Relaxed structures: Zn0.1875Cd0.8125Se/Zn0.375Mg0.625S0.1875Se0.8125 on InP(001)

Each layer is strained to the substrate's lattice, and an alloy is one quasirandom cell.

Bulk Zn0.375Mg0.625S0.1875Se0.8125, strained in its (001) plane (10 Mg, 3 S, 13 Se and 6 Zn atoms), relaxed in r2SCAN+rVV10:
32
Lattice="8.3226 0 0 0 8.3226 0 0 0 11.232" pbc="T T T"
Mg 8.31 4.155 0.741
Zn 0.035 0.038 0.786
Zn 4.124 0.043 0.798
Mg 4.165 4.142 0.755
Se 6.251 0.01 2.126
S 2.069 0.094 2.052
Se 2.067 4.084 2.175
Se 6.249 4.151 2.233
Mg 2.08 6.34 3.398
Zn 2.012 1.993 3.468
Zn 6.305 2.044 3.537
Zn 6.256 6.275 3.504
S 0.019 2.033 4.785
Se 4.138 2.031 4.781
Se 4.198 6.253 4.852
Se 8.296 6.255 4.865
Mg 8.317 4.055 6.206
Mg 4.12 0.005 6.324
Mg 0.049 0.067 6.264
Mg 4.167 4.114 6.263
S 2.069 0.019 7.667
Se 6.26 0.068 7.723
Se 2.065 4.154 7.72
Se 6.256 4.094 7.774
Mg 2.081 1.996 9.115
Mg 2.075 6.344 9.086
Zn 6.244 2.047 9.166
Mg 6.244 6.283 9.178
Se 4.21 2.012 10.557
Se 8.276 2.015 10.558
Se 0.028 6.331 10.625
Se 4.13 6.328 10.632

A superlattice of the two layers (20 Cd, 13 Mg, 5 S, 43 Se and 15 Zn atoms), relaxed in r2SCAN:
96
Lattice="8.3226 0 0 0 8.3226 0 0 0 35.5246" pbc="T T T"
Cd 0.005 4.087 0.595
Zn 8.299 0.087 0.663
Cd 4.158 4.136 0.725
Cd 4.17 0.017 0.825
Se 1.914 0.025 2.2
Se 6.398 0.037 2.228
Se 6.29 4.148 2.272
Se 2.033 4.155 2.277
Cd 1.975 6.272 3.842
Cd 6.344 6.261 3.84
Cd 1.988 2.066 3.876
Cd 6.33 2.081 3.897
Se 4.16 6.255 5.323
Se 4.154 2.081 5.368
Se 0.004 2.088 5.633
Se 8.321 6.248 5.612
Zn 0.001 4.174 6.981
Cd 4.158 4.182 6.954
Cd 4.159 8.314 6.955
Zn 8.322 8.322 6.975
Se 1.971 0 8.433
Se 6.348 0 8.429
Se 1.966 4.167 8.449
Se 6.353 4.166 8.444
Cd 2.004 2.074 10.063
Cd 6.316 2.073 10.058
Cd 2.004 6.253 10.064
Cd 6.317 6.253 10.06
Se 4.162 2.105 11.579
Se 4.162 6.221 11.575
Se 8.319 1.985 11.788
Se 8.32 6.331 11.782
Cd 4.158 -0.001 13.161
Cd 4.17 4.165 13.227
Zn 0 8.313 13.231
Cd 8.315 4.162 13.293
Se 1.989 8.312 14.677
Se 6.33 8.304 14.673
Se 2.104 4.168 14.866
Se 6.219 4.176 14.891
Cd 2.068 2.011 16.373
Cd 6.251 1.994 16.37
Cd 2.079 6.309 16.401
Cd 6.243 6.327 16.428
Se 4.161 1.988 17.981
Se 8.32 2.003 18.001
Se 0.012 6.329 18.042
Se 4.149 6.329 18.048
Mg 4.174 4.128 19.384
Mg 8.311 4.149 19.384
Zn 0.053 0.025 19.452
Zn 4.103 0.031 19.462
S 2.068 0.072 20.737
Se 6.252 0.01 20.776
Se 2.075 4.092 20.817
Se 6.25 4.15 20.875
Zn 2.018 2 22.12
Mg 2.08 6.321 22.088
Zn 6.309 2.045 22.192
Zn 6.252 6.275 22.163
Se 4.143 2.043 23.447
S 0.023 2.043 23.45
Se 4.205 6.264 23.526
Se 8.288 6.265 23.537
Mg 0.042 0.083 24.94
Mg 4.18 4.126 24.931
Mg 8.31 4.067 24.87
Mg 4.123 0.024 24.997
S 2.07 0.007 26.335
Se 6.256 0.062 26.402
Se 6.259 4.09 26.441
Se 2.067 4.152 26.367
Mg 2.088 1.998 27.761
Zn 6.242 2.046 27.847
Mg 2.077 6.322 27.755
Mg 6.244 6.269 27.85
Se 4.201 2.023 29.228
Se 8.29 2.011 29.211
Se 0.031 6.31 29.284
Se 4.13 6.295 29.305
Mg 8.319 4.136 30.635
Zn 0.039 0.028 30.669
Zn 4.12 0.032 30.677
Mg 4.17 4.126 30.703
S 2.069 0.082 31.934
Se 6.251 0.006 31.996
Se 2.05 4.081 32.114
Se 6.279 4.143 32.153
Mg 2.064 6.358 33.316
Zn 1.999 1.959 33.376
Zn 6.321 2.018 33.436
Zn 6.264 6.288 33.398
S 0.012 1.935 34.715
Se 4.147 2.033 34.658
Se 4.201 6.275 34.713
Se 8.286 6.38 34.783
